Relaxed structures from a DFT study of the Σ33 (441)[1-10] symmetric tilt grain boundary in CsCl-type RuAl

They can include metastable forms and reference structures, such as a clean host or a free molecule. Learned potentials proposed many of the starting structures, and made any amorphous part.

One form of the boundary (98 Al and 98 Ru atoms), relaxed in r2SCAN:
196
Lattice="8.4373 0 0 2.1093 12.1171 0 0 0 26.0699" pbc="T T T"
Al 4.22 7.367 0.019
Ru 2.112 5.899 0.219
Ru 6.327 5.903 0.227
Al 8.437 4.415 0.521
Al 4.22 4.419 0.555
Ru 2.109 2.952 0.78
Ru 6.328 2.956 0.787
Al 4.227 1.489 1.033
Al 8.43 1.489 1.027
Ru 6.329 0.037 1.253
Ru 2.109 0.074 1.3
Al 2.105 10.704 1.473
Al 6.332 10.708 1.476
Ru 8.433 9.23 1.694
Ru 4.221 9.231 1.757
Al 2.104 7.773 1.937
Al 6.331 7.757 1.972
Ru 4.217 6.248 2.318
Ru 8.438 6.258 2.271
Al 2.106 4.737 2.58
Al 6.331 4.754 2.596
Ru 4.224 3.301 2.92
Ru 8.432 3.301 2.908
Al 2.109 1.868 3.146
Al 6.328 1.865 3.15
Ru 4.221 0.443 3.376
Ru 8.434 0.442 3.373
Al 8.438 11.124 3.535
Al 4.218 11.134 3.564
Ru 2.106 9.613 3.752
Ru 6.33 9.617 3.76
Al 4.226 8.098 4.042
Al 8.429 8.101 4.009
Ru 2.108 6.621 4.256
Ru 6.329 6.604 4.324
Al 8.437 5.094 4.649
Al 4.22 5.079 4.681
Ru 2.107 3.615 5.022
Ru 6.331 3.661 5.063
Al 4.224 2.254 5.425
Al 8.431 2.254 5.419
Ru 2.109 0.83 5.565
Ru 6.328 0.824 5.552
Al 2.109 11.496 5.645
Al 6.327 11.498 5.646
Ru 4.216 9.976 5.735
Ru 8.439 9.981 5.723
Al 2.108 8.448 5.971
Al 6.329 8.45 5.989
Al 2.103 5.524 6.449
Ru 4.197 6.909 6.383
Ru 8.456 6.914 6.372
Al 6.331 5.563 6.62
Ru 4.146 4.253 7.563
Ru 8.513 4.253 7.573
Al 6.328 2.566 7.653
Ru 4.229 1.073 7.776
Ru 8.427 1.074 7.771
Al 2.111 2.513 7.755
Al 4.224 8.815 7.78
Al 8.432 8.822 7.775
Ru 2.107 10.197 7.773
Ru 6.331 10.208 7.772
Al 4.216 11.662 7.763
Al 8.439 11.68 7.785
Al 2.111 5.493 8.956
Ru 6.327 5.027 9.061
Ru 4.349 6.724 9.06
Ru 8.311 6.734 9.056
Al 2.108 8.384 9.513
Al 6.327 8.416 9.524
Ru 4.212 9.92 9.825
Ru 8.441 9.95 9.819
Al 2.088 11.463 9.9
Al 6.348 11.452 9.91
Ru 2.11 0.74 9.989
Ru 6.327 0.902 10.039
Al 4.138 2.169 10.129
Al 8.518 2.176 10.112
Ru 2.11 3.606 10.461
Ru 6.328 3.428 10.69
Al 4.182 5.07 10.935
Al 8.477 5.071 10.926
Ru 6.33 6.53 11.175
Ru 2.11 6.563 11.18
Al 4.223 8.015 11.492
Al 8.435 8.022 11.484
Ru 2.109 9.536 11.76
Ru 6.329 9.524 11.777
Al 4.22 11.052 12.01
Al 8.436 11.058 12.017
Ru 4.211 0.358 12.182
Ru 8.445 0.366 12.179
Al 2.111 1.803 12.388
Al 6.325 1.684 12.581
Ru 4.252 3.248 12.61
Ru 8.402 3.246 12.598
Al 2.109 4.704 12.941
Al 6.327 4.75 13.054
Ru 4.22 6.214 13.262
Ru 8.435 6.218 13.254
Al 2.11 7.702 13.556
Al 6.327 7.698 13.59
Ru 4.218 9.161 13.822
Ru 8.437 9.165 13.815
Al 2.117 10.629 14.062
Al 6.32 10.629 14.068
Ru 8.438 12.043 14.335
Ru 4.218 12.08 14.288
Al 4.215 1.41 14.511
Al 8.441 1.413 14.508
Ru 2.113 2.887 14.729
Ru 6.325 2.886 14.792
Al 8.442 4.344 14.972
Al 4.215 4.36 15.007
Ru 2.109 5.859 15.305
Ru 6.33 5.869 15.353
Al 4.215 7.363 15.631
Al 8.441 7.38 15.615
Ru 2.115 8.816 15.943
Ru 6.322 8.816 15.954
Al 8.438 10.249 16.181
Al 4.218 10.252 16.185
Ru 2.112 11.675 16.408
Ru 6.326 11.674 16.411
Al 2.109 0.993 16.57
Al 6.329 0.984 16.599
Ru 4.217 2.5 16.795
Ru 8.44 2.504 16.787
Al 2.117 4.017 17.044
Al 6.32 4.019 17.077
Ru 8.438 5.496 17.291
Ru 4.218 5.513 17.359
Al 2.11 7.023 17.684
Al 6.327 7.038 17.716
Ru 4.215 8.456 18.098
Ru 8.44 8.502 18.057
Al 2.115 9.863 18.454
Al 6.322 9.863 18.46
Ru 4.218 11.293 18.587
Ru 8.438 11.288 18.6
Al 4.219 0.619 18.681
Al 8.437 0.621 18.68
Ru 2.108 2.137 18.758
Ru 6.33 2.141 18.77
Al 4.218 3.667 19.024
Al 8.439 3.669 19.006
Ru 2.09 5.204 19.407
Ru 6.349 5.208 19.418
Al 8.443 6.593 19.484
Al 4.215 6.554 19.655
Ru 2.034 7.864 20.608
Ru 6.401 7.864 20.598
Al 4.219 9.551 20.688
Al 2.107 0.438 20.82
Al 6.33 0.455 20.798
Ru 4.216 1.909 20.807
Ru 8.44 1.92 20.808
Al 2.114 3.295 20.81
Al 6.322 3.302 20.815
Al 8.436 9.605 20.79
Ru 2.119 11.043 20.806
Ru 6.318 11.044 20.811
Al 8.436 6.624 21.99
Ru 2.236 5.383 22.091
Ru 6.198 5.393 22.094
Ru 4.219 7.09 22.096
Al 8.438 3.733 22.548
Al 4.22 3.701 22.559
Al 4.199 0.665 22.945
Al 8.459 0.654 22.935
Ru 2.106 2.168 22.854
Ru 6.335 2.198 22.86
Ru 8.437 11.377 23.024
Al 2.029 9.942 23.147
Ru 4.219 11.215 23.074
Al 6.408 9.949 23.164
Ru 8.436 8.511 23.496
Ru 4.218 8.689 23.725
Al 2.07 7.046 23.961
Al 6.365 7.047 23.97
Ru 4.217 5.588 24.21
Ru 8.437 5.554 24.215
Al 2.112 4.095 24.519
Al 6.324 4.103 24.527
Ru 4.218 2.593 24.812
Ru 8.438 2.581 24.795
Al 6.327 1.065 25.045
Al 2.11 1.059 25.052
Ru 2.102 11.752 25.214
Ru 6.336 11.759 25.217
Al 8.436 10.314 25.423
Ru 2.145 8.871 25.633
Ru 6.294 8.869 25.645
Al 4.222 10.433 25.616
Al 8.438 7.413 25.976

One form of the boundary (44 Al and 44 Ru atoms), relaxed in r2SCAN:
88
Lattice="4.2186 0 0 2.1093 12.1171 0 0 0 23.5156" pbc="T T T"
Al 3.164 11.765 0.016
Ru 5.273 10.333 0.339
Al 3.164 8.844 0.594
Ru 5.273 7.337 0.972
Al 3.164 5.836 1.204
Ru 1.055 4.388 1.422
Al 3.164 2.883 1.727
Ru 1.055 1.442 1.941
Al 3.164 0.003 2.2
Ru 3.164 10.624 2.385
Al 5.273 9.248 2.686
Ru 3.164 7.712 2.957
Al 5.273 6.2 3.304
Ru 3.164 4.766 3.542
Al 1.055 3.363 3.657
Al 1.055 0.158 4.14
Ru 3.164 1.791 4.167
Al 3.164 9.613 4.741
Ru 5.273 11.043 4.667
Ru 5.273 8.149 4.954
Al 3.164 6.625 5.289
Ru 1.055 1.96 5.741
Al 3.164 3.648 5.805
Ru 1.055 5.023 5.757
Ru 3.164 8.63 7.018
Al 5.273 10.108 7.048
Ru 3.164 11.712 7.003
Al 5.273 7.178 7.079
Al 3.164 1.06 7.451
Ru 1.055 2.782 7.939
Al 3.164 4.124 8.41
Ru 1.055 5.412 8.657
Al 3.164 6.969 8.917
Ru 5.273 8.469 9.115
Al 3.164 9.961 9.205
Ru 5.273 11.413 9.315
Al 1.055 0.72 9.626
Ru 3.164 2.172 9.937
Al 1.055 3.639 10.457
Ru 3.164 5.154 10.679
Al 5.273 6.628 10.911
Ru 3.164 8.139 11.155
Al 5.273 9.627 11.357
Ru 3.164 11.046 11.549
Al 3.164 0.352 11.774
Ru 1.055 1.784 12.097
Al 3.164 3.273 12.352
Ru 1.055 4.78 12.73
Al 3.164 6.281 12.962
Ru 5.273 7.729 13.18
Al 3.164 9.235 13.485
Ru 5.273 10.675 13.698
Al 3.164 12.114 13.958
Ru 3.164 1.493 14.143
Al 1.055 2.87 14.444
Ru 3.164 4.405 14.715
Al 1.055 5.917 15.062
Ru 3.164 7.351 15.3
Al 5.273 8.754 15.414
Ru 3.164 10.326 15.925
Al 5.273 11.96 15.898
Ru 1.055 1.075 16.425
Al 3.164 2.504 16.499
Ru 1.055 3.968 16.712
Al 3.164 5.492 17.047
Ru 5.273 7.094 17.515
Ru 5.273 10.157 17.499
Al 3.164 8.469 17.563
Ru 3.164 0.406 18.761
Al 1.055 2.009 18.806
Ru 3.164 3.487 18.775
Al 1.055 4.939 18.837
Al 3.164 11.058 19.209
Ru 5.273 9.335 19.697
Al 3.164 7.993 20.168
Ru 5.273 6.705 20.415
Al 3.164 5.148 20.675
Ru 1.055 3.648 20.873
Al 3.164 2.156 20.963
Ru 1.055 0.704 21.073
Al 5.273 11.397 21.384
Ru 3.164 9.945 21.695
Al 5.273 8.478 22.215
Ru 3.164 6.963 22.436
Al 1.055 5.49 22.669
Ru 3.164 3.979 22.913
Al 1.055 2.49 23.115
Ru 3.164 1.071 23.307

One form of the boundary (46 Al and 46 Ru atoms), relaxed in r2SCAN:
92
Lattice="4.2186 0 0 2.1093 12.1171 0 0 0 24.5783" pbc="T T T"
Ru 5.273 9.2 0.213
Al 3.164 7.781 0.44
Ru 5.273 6.294 0.664
Al 3.164 4.83 0.955
Ru 1.055 3.31 1.169
Al 3.164 1.791 1.507
Ru 1.055 0.329 1.752
Al 5.273 11.024 2.073
Ru 3.164 9.602 2.337
Al 5.273 8.164 2.539
Ru 3.164 6.678 2.739
Al 1.055 5.177 2.947
Ru 3.164 3.687 3.216
Al 1.055 2.16 3.43
Ru 3.164 0.711 3.924
Al 3.164 11.384 4.245
Ru 5.273 9.958 4.553
Al 3.164 8.505 4.673
Ru 5.273 7.004 4.764
Al 3.164 5.504 4.974
Ru 1.055 3.947 5.208
Al 3.164 2.651 5.482
Ru 1.055 1.308 5.959
Al 5.273 11.729 6.407
Al 1.055 5.705 6.793
Al 5.273 8.652 6.816
Ru 3.164 7.176 6.863
Ru 3.164 10.271 6.86
Al 3.164 2.181 8.087
Ru 1.055 3.544 8.119
Ru 1.055 0.486 8.168
Al 3.164 5.143 8.585
Ru 5.273 6.655 8.919
Al 3.164 8.114 9.153
Ru 5.273 9.559 9.202
Ru 3.164 0.329 9.722
Al 3.164 10.791 9.748
Al 1.055 1.909 10.247
Ru 3.164 3.295 10.357
Al 1.055 4.724 10.597
Ru 3.164 6.205 10.925
Al 5.273 7.725 11.168
Ru 3.164 9.135 11.489
Al 5.273 10.652 11.668
Ru 3.164 12.108 11.943
Al 3.164 1.455 12.186
Ru 1.055 2.917 12.503
Al 3.164 4.336 12.729
Ru 1.055 5.823 12.954
Al 3.164 7.287 13.244
Ru 5.273 8.807 13.458
Al 3.164 10.326 13.796
Ru 5.273 11.788 14.041
Al 1.055 1.093 14.362
Ru 3.164 2.515 14.626
Al 1.055 3.953 14.828
Ru 3.164 5.439 15.028
Al 5.273 6.94 15.237
Ru 3.164 8.43 15.505
Al 5.273 9.957 15.719
Ru 3.164 11.406 16.213
Al 3.164 0.733 16.534
Ru 1.055 2.159 16.842
Al 3.164 3.612 16.962
Ru 1.055 5.114 17.053
Al 3.164 6.613 17.263
Ru 5.273 8.17 17.497
Al 3.164 9.466 17.772
Ru 5.273 10.809 18.248
Al 1.055 0.388 18.696
Ru 3.164 1.846 19.149
Al 1.055 3.465 19.105
Al 5.273 6.412 19.082
Ru 3.164 4.941 19.152
Ru 5.273 8.573 20.408
Al 3.164 9.936 20.376
Ru 5.273 11.631 20.457
Al 3.164 6.974 20.874
Ru 1.055 5.462 21.208
Al 3.164 4.003 21.442
Ru 1.055 2.558 21.491
Al 3.164 1.326 22.037
Ru 3.164 11.788 22.011
Al 5.273 10.208 22.536
Ru 3.164 8.822 22.647
Al 5.273 7.393 22.887
Ru 3.164 5.912 23.214
Al 1.055 4.392 23.457
Ru 3.164 2.982 23.778
Al 1.055 1.465 23.957
Ru 3.164 0.009 24.232
Al 3.164 10.662 24.475

One form of the boundary (44 Al and 44 Ru atoms), relaxed in r2SCAN:
88
Lattice="4.2186 0 0 2.1093 12.1171 0 0 0 23.5195" pbc="T T T"
Al 3.164 9.632 0.12
Ru 5.273 8.164 0.315
Al 3.164 6.687 0.558
Ru 1.055 5.198 0.831
Al 3.164 3.659 1.085
Ru 1.055 2.208 1.494
Al 3.164 0.749 1.858
Ru 3.164 11.434 2.145
Al 5.273 9.99 2.287
Ru 3.164 8.505 2.383
Al 5.273 7.026 2.562
Ru 3.164 5.47 2.83
Al 1.055 4.129 3.093
Ru 3.164 2.801 3.546
Al 1.055 1.16 3.897
Al 3.164 7.205 4.416
Al 3.164 10.152 4.444
Ru 5.273 8.654 4.482
Ru 5.273 11.738 4.486
Ru 1.055 3.467 5.533
Al 3.164 1.84 5.646
Ru 3.164 4.866 5.63
Al 5.273 6.643 6.157
Ru 3.164 8.139 6.543
Al 5.273 9.62 6.752
Ru 3.164 11.067 6.86
Ru 1.055 1.753 7.334
Al 3.164 0.147 7.407
Al 3.164 3.292 7.802
Ru 1.055 4.735 7.833
Al 3.164 6.188 8.194
Ru 5.273 7.672 8.513
Al 3.164 9.198 8.819
Ru 5.273 10.579 9.116
Al 3.164 12.068 9.345
Ru 3.164 1.419 9.554
Al 1.055 2.872 9.76
Ru 3.164 4.371 10.003
Al 1.055 5.813 10.277
Ru 3.164 7.302 10.548
Al 5.273 8.785 10.888
Ru 3.164 10.284 11.158
Al 5.273 11.745 11.464
Ru 1.055 1.052 11.699
Al 3.164 2.485 11.88
Ru 1.055 3.953 12.075
Al 3.164 5.431 12.318
Ru 5.273 6.919 12.591
Al 3.164 8.459 12.845
Ru 5.273 9.909 13.254
Al 3.164 11.368 13.618
Ru 3.164 0.683 13.904
Al 1.055 2.128 14.047
Ru 3.164 3.613 14.143
Al 1.055 5.091 14.322
Ru 3.164 6.647 14.59
Al 5.273 7.988 14.853
Ru 3.164 9.316 15.305
Al 5.273 10.957 15.657
Ru 1.055 0.379 16.245
Al 3.164 1.965 16.204
Ru 1.055 3.463 16.242
Al 3.164 4.912 16.176
Ru 5.273 8.65 17.293
Ru 3.164 7.251 17.389
Al 3.164 10.277 17.406
Al 1.055 5.474 17.917
Ru 3.164 3.979 18.303
Al 1.055 2.498 18.512
Ru 3.164 1.05 18.62
Ru 5.273 10.364 19.094
Al 3.164 11.97 19.167
Ru 5.273 7.382 19.593
Al 3.164 8.825 19.562
Al 3.164 5.929 19.954
Ru 1.055 4.445 20.272
Al 3.164 2.919 20.578
Ru 1.055 1.538 20.876
Al 3.164 0.049 21.104
Ru 3.164 10.698 21.314
Al 5.273 9.245 21.52
Ru 3.164 7.747 21.763
Al 5.273 6.304 22.037
Ru 3.164 4.815 22.308
Al 1.055 3.332 22.648
Ru 3.164 1.833 22.918
Al 1.055 0.373 23.224
Ru 5.273 11.065 23.458

One form of the boundary (90 Al and 90 Ru atoms), relaxed in r2SCAN:
180
Lattice="8.4373 0 0 -2.1093 12.1171 0 0 0 24.1823" pbc="T T T"
Ru 0.002 8.123 0.073
Ru 4.219 8.129 0.089
Al 6.328 6.662 0.345
Al 2.111 6.666 0.356
Ru 0.006 5.204 0.605
Ru 4.214 5.205 0.628
Al 6.328 3.725 0.837
Al 2.111 3.732 0.854
Ru 0.002 2.291 1.106
Ru 4.219 2.283 1.124
Al 2.108 0.838 1.332
Al 6.332 0.844 1.336
Ru 2.11 11.47 1.623
Ru 6.33 11.468 1.618
Al 0.007 9.964 1.799
Al 4.214 9.963 1.808
Ru 2.108 8.557 2.147
Ru 6.332 8.575 2.104
Al 0 7.048 2.436
Al 4.221 7.053 2.44
Ru 6.33 5.546 2.689
Ru 2.11 5.57 2.708
Al 0.001 4.08 2.971
Al 4.22 4.079 2.984
Ru 2.11 2.607 3.208
Ru 6.329 2.61 3.201
Al 0.002 1.18 3.442
Al 4.218 1.176 3.454
Ru 0.001 11.714 3.616
Ru 4.22 11.715 3.616
Al 2.112 10.415 3.99
Al 6.328 10.433 4.001
Al 6.333 7.503 4.223
Al 2.108 7.52 4.321
Ru -0.021 9.034 4.358
Ru 4.245 9.027 4.359
Ru -0.025 5.977 4.844
Ru 4.245 5.987 4.841
Al 2.111 4.302 5.018
Al 6.327 4.314 5.017
Al 2.108 1.299 5.284
Al 6.33 1.3 5.274
Ru -0.008 2.93 5.444
Ru 4.228 2.929 5.449
Ru 2.109 6.357 6.484
Al 6.326 6.499 6.478
Ru -0.005 10.938 6.494
Ru 4.222 10.926 6.483
Ru 0.094 7.941 6.555
Ru 4.121 7.939 6.56
Al 6.327 9.467 6.646
Al 2.108 9.515 6.652
Al 0.007 0.374 7.127
Al 4.211 0.376 7.136
Ru 2.108 1.842 7.549
Ru 6.328 1.794 7.538
Al -0.02 3.161 7.915
Al 4.239 3.157 7.922
Ru 6.327 4.54 7.856
Ru 2.111 4.525 7.951
Al -0.028 6.094 8.329
Al 4.245 6.091 8.332
Ru 6.325 7.67 8.532
Ru 2.11 7.704 8.574
Al -0.012 9.186 8.777
Al 4.229 9.187 8.779
Ru 2.107 10.604 8.922
Ru 6.329 10.609 8.904
Al 0.001 12.024 9.191
Al 4.217 12.013 9.197
Ru -0.004 1.334 9.57
Ru 4.222 1.331 9.579
Al 2.109 2.809 9.94
Al 6.327 2.853 9.897
Ru 0.011 4.342 10.091
Ru 4.207 4.341 10.097
Al 6.327 5.794 10.323
Al 2.108 5.804 10.365
Ru 0.009 7.289 10.589
Ru 4.207 7.291 10.59
Al 2.107 8.786 10.91
Al 6.328 8.772 10.855
Ru -0.004 10.232 11.072
Ru 4.221 10.228 11.075
Al 2.111 11.639 11.37
Al 6.324 11.639 11.362
Ru 2.109 0.979 11.628
Ru 6.326 0.991 11.61
Al -0.003 2.474 11.87
Al 4.22 2.481 11.891
Ru 2.109 3.988 12.18
Ru 6.326 3.994 12.165
Al 0 5.455 12.436
Al 4.217 5.452 12.448
Ru 2.114 6.912 12.719
Ru 6.322 6.913 12.696
Al 0 8.392 12.928
Al 4.217 8.385 12.945
Ru 2.109 9.834 13.215
Ru 6.326 9.826 13.197
Al -0.004 11.274 13.427
Al 4.22 11.279 13.424
Ru -0.002 0.649 13.709
Ru 4.218 0.647 13.714
Al 2.114 2.154 13.899
Al 6.321 2.153 13.89
Ru -0.004 3.543 14.195
Ru 4.22 3.56 14.238
Al 2.107 5.064 14.532
Al 6.328 5.069 14.527
Ru 4.218 6.547 14.799
Ru -0.002 6.571 14.78
Al 2.108 8.038 15.075
Al 6.327 8.037 15.063
Ru -0.001 9.507 15.292
Ru 4.218 9.51 15.299
Al 2.11 10.941 15.545
Al 6.326 10.938 15.533
Ru 2.108 0.402 15.707
Ru 6.327 0.403 15.707
Al 0 1.684 16.092
Al 4.216 1.702 16.081
Al -0.005 4.614 16.314
Ru 6.349 3.083 16.449
Al 4.22 4.597 16.412
Ru 2.083 3.09 16.45
Ru 2.083 6.13 16.932
Ru 6.353 6.14 16.935
Al 0.001 7.803 17.108
Al 4.217 7.815 17.109
Al -0.002 10.818 17.365
Al 4.22 10.818 17.375
Ru 2.1 9.189 17.54
Ru 6.336 9.187 17.535
Ru 2.105 1.191 18.574
Ru 6.333 1.179 18.585
Ru 6.234 4.176 18.646
Al 0.002 5.618 18.569
Ru 4.219 5.76 18.575
Al 0.001 2.65 18.737
Al 4.22 2.603 18.743
Ru 2.207 4.178 18.651
Al 2.117 11.741 19.227
Al 6.321 11.743 19.218
Ru 0 10.323 19.63
Ru 4.22 10.275 19.64
Ru 0.001 7.578 19.947
Ru 4.217 7.593 20.042
Al 2.089 8.96 20.013
Al 6.348 8.956 20.006
Al 2.083 6.026 20.423
Al 6.356 6.023 20.42
Ru 0.002 4.447 20.623
Ru 4.218 4.413 20.665
Al 2.099 2.93 20.871
Al 6.34 2.931 20.868
Ru -0.001 1.508 20.995
Ru 4.221 1.513 21.014
Al 2.111 0.104 21.288
Al 6.327 0.093 21.282
Ru 2.106 10.786 21.67
Ru 6.332 10.783 21.661
Al 0.001 9.265 21.988
Al 4.219 9.309 22.031
Ru 2.121 7.776 22.188
Ru 6.317 7.775 22.182
Al 0.001 6.323 22.414
Al 4.22 6.313 22.456
Ru 2.121 4.826 22.681
Ru 6.319 4.828 22.68
Al 0 3.345 22.946
Al 4.22 3.331 23.001
Ru 2.107 1.889 23.166
Ru 6.332 1.886 23.163
Al 0.004 0.478 23.454
Al 4.217 0.479 23.461
Ru 0.002 11.126 23.701
Ru 4.219 11.138 23.719
Al 2.108 9.636 23.982
Al 6.331 9.643 23.961

The cleaved cell (98 Al and 98 Ru atoms, net moment 2.8 μB), relaxed in r2SCAN:
196
Lattice="8.4373 0 0 2.1093 12.1171 0 0 0 39.0699" pbc="T T F"
Ru 6.324 5.537 6.939
Al 2.109 5.626 6.974
Ru 8.38 6.947 7.14
Ru 4.274 6.952 7.146
Al 6.331 8.455 7.34
Al 2.107 8.433 7.395
Ru 4.217 9.852 7.583
Ru 8.438 9.858 7.58
Al 2.099 11.321 7.868
Al 6.336 11.326 7.87
Ru 2.106 0.665 8.075
Ru 6.329 0.707 8.086
Al 8.448 2.113 8.341
Al 4.205 2.109 8.351
Ru 2.109 3.62 8.523
Ru 6.326 3.618 8.492
Al 4.195 5.091 8.86
Al 8.459 5.093 8.855
Ru 2.109 6.6 9.222
Ru 6.325 6.572 9.166
Al 4.21 8.079 9.447
Al 8.443 8.081 9.436
Ru 2.108 9.516 9.701
Ru 6.325 9.484 9.687
Al 4.222 10.962 9.898
Al 8.43 10.971 9.89
Ru 4.212 0.3 10.173
Ru 8.44 0.307 10.171
Al 2.109 1.769 10.396
Al 6.324 1.751 10.418
Ru 4.226 3.261 10.63
Ru 8.426 3.259 10.619
Al 2.107 4.712 10.921
Al 6.325 4.715 10.939
Ru 4.24 6.216 11.198
Ru 8.41 6.219 11.191
Al 2.109 7.71 11.536
Al 6.325 7.734 11.569
Ru 4.213 9.161 11.773
Ru 8.441 9.163 11.759
Al 2.108 10.606 12.015
Al 6.327 10.599 12.005
Ru 4.217 12.051 12.229
Ru 8.436 12.053 12.228
Al 4.217 1.393 12.462
Al 8.438 1.397 12.46
Ru 2.114 2.88 12.712
Ru 6.324 2.881 12.716
Al 8.438 4.353 12.943
Al 4.217 4.369 12.974
Ru 2.108 5.86 13.263
Ru 6.328 5.864 13.28
Al 4.215 7.359 13.588
Al 8.441 7.375 13.565
Ru 2.114 8.813 13.906
Ru 6.324 8.815 13.915
Al 4.216 10.239 14.147
Al 8.441 10.257 14.107
Ru 2.11 11.666 14.358
Ru 6.328 11.66 14.355
Al 2.11 0.976 14.517
Al 6.329 0.978 14.52
Ru 4.219 2.49 14.743
Ru 8.441 2.494 14.736
Al 2.118 4.019 15.007
Al 6.324 4.015 15.011
Ru 8.436 5.495 15.248
Ru 4.223 5.506 15.315
Al 2.11 7.02 15.641
Al 6.33 7.028 15.659
Ru 8.439 8.507 16.005
Ru 4.218 8.442 16.064
Al 2.122 9.855 16.415
Al 6.318 9.854 16.425
Ru 4.22 11.291 16.541
Ru 8.439 11.278 16.546
Al 4.222 0.609 16.627
Al 8.437 0.613 16.629
Ru 2.109 2.128 16.707
Ru 6.331 2.131 16.707
Al 4.22 3.657 16.971
Al 8.439 3.659 16.953
Ru 2.086 5.199 17.36
Ru 6.356 5.199 17.362
Al 8.443 6.601 17.431
Al 4.218 6.531 17.608
Ru 6.393 7.856 18.542
Ru 2.046 7.86 18.556
Al 4.222 9.561 18.635
Al 6.333 0.45 18.75
Al 8.436 9.599 18.745
Al 2.109 0.431 18.778
Ru 4.218 1.899 18.755
Ru 8.443 1.912 18.756
Al 2.119 3.288 18.759
Al 6.324 3.291 18.759
Ru 2.118 11.041 18.763
Ru 6.321 11.044 18.768
Al 8.438 6.626 19.932
Ru 2.244 5.385 20.035
Ru 6.194 5.393 20.033
Ru 4.22 7.116 20.034
Al 4.223 3.696 20.505
Al 8.441 3.733 20.487
Ru 2.108 2.168 20.805
Ru 6.339 2.197 20.809
Al 4.202 0.665 20.904
Al 8.459 0.652 20.893
Ru 4.221 11.219 21.039
Ru 8.438 11.373 20.98
Al 2.033 9.942 21.114
Al 6.405 9.944 21.124
Ru 8.438 8.51 21.444
Ru 4.216 8.684 21.69
Al 2.071 7.053 21.909
Al 6.366 7.055 21.912
Ru 4.218 5.601 22.14
Ru 8.44 5.559 22.147
Al 2.115 4.11 22.455
Al 6.323 4.116 22.457
Ru 8.441 2.583 22.736
Ru 4.218 2.592 22.756
Al 2.11 1.046 23.004
Al 6.329 1.05 22.992
Ru 2.104 11.735 23.175
Ru 6.335 11.744 23.178
Al 8.437 10.297 23.385
Ru 2.143 8.863 23.609
Ru 6.297 8.865 23.61
Al 4.222 10.414 23.587
Al 8.438 7.412 23.927
Al 4.221 7.372 24.043
Ru 2.111 5.918 24.237
Ru 6.329 5.918 24.235
Al 4.219 4.461 24.537
Al 8.439 4.455 24.508
Ru 2.111 2.963 24.774
Ru 6.329 2.967 24.769
Al 4.229 1.474 25.033
Al 8.429 1.475 25.023
Ru 6.33 0.004 25.274
Ru 2.109 0.053 25.332
Al 2.107 10.656 25.523
Al 6.332 10.658 25.524
Ru 4.219 9.208 25.815
Ru 8.438 9.202 25.75
Al 2.11 7.749 26.033
Al 6.329 7.749 26.031
Ru 8.439 6.293 26.311
Ru 4.219 6.282 26.353
Al 2.106 4.821 26.578
Al 6.332 4.822 26.574
Ru 4.221 3.336 26.847
Ru 8.434 3.335 26.836
Al 2.108 1.886 27.108
Al 6.328 1.857 27.078
Ru 4.217 0.393 27.355
Ru 8.436 0.392 27.352
Al 4.217 11.039 27.613
Al 8.435 11.034 27.583
Ru 2.106 9.565 27.868
Ru 6.328 9.563 27.867
Al 8.435 8.095 28.142
Al 4.215 8.094 28.174
Ru 2.106 6.647 28.417
Ru 6.326 6.646 28.414
Al 8.434 5.17 28.641
Al 4.216 5.165 28.667
Ru 2.105 3.7 28.89
Ru 6.326 3.689 28.878
Al 4.214 2.235 29.178
Al 8.434 2.233 29.17
Ru 2.106 0.773 29.402
Ru 6.325 0.768 29.388
Al 2.107 11.42 29.678
Al 6.326 11.417 29.679
Ru 4.216 9.961 29.899
Ru 8.436 9.958 29.882
Al 2.107 8.49 30.216
Al 6.324 8.492 30.214
Ru 8.433 6.986 30.531
Ru 4.217 6.986 30.551
Al 2.106 5.499 30.705
Al 6.325 5.493 30.696
Ru 4.217 4.064 30.981
Ru 8.434 4.065 30.969
Al 2.109 2.593 31.2
Al 6.326 2.59 31.191
Ru 4.218 1.134 31.491
Ru 8.435 1.139 31.49
Al 4.218 11.807 31.698
Al 8.437 11.805 31.685
Ru 2.108 10.35 31.995
Ru 6.33 10.348 31.996
Al 4.218 8.961 32.131
Al 8.438 8.958 32.117
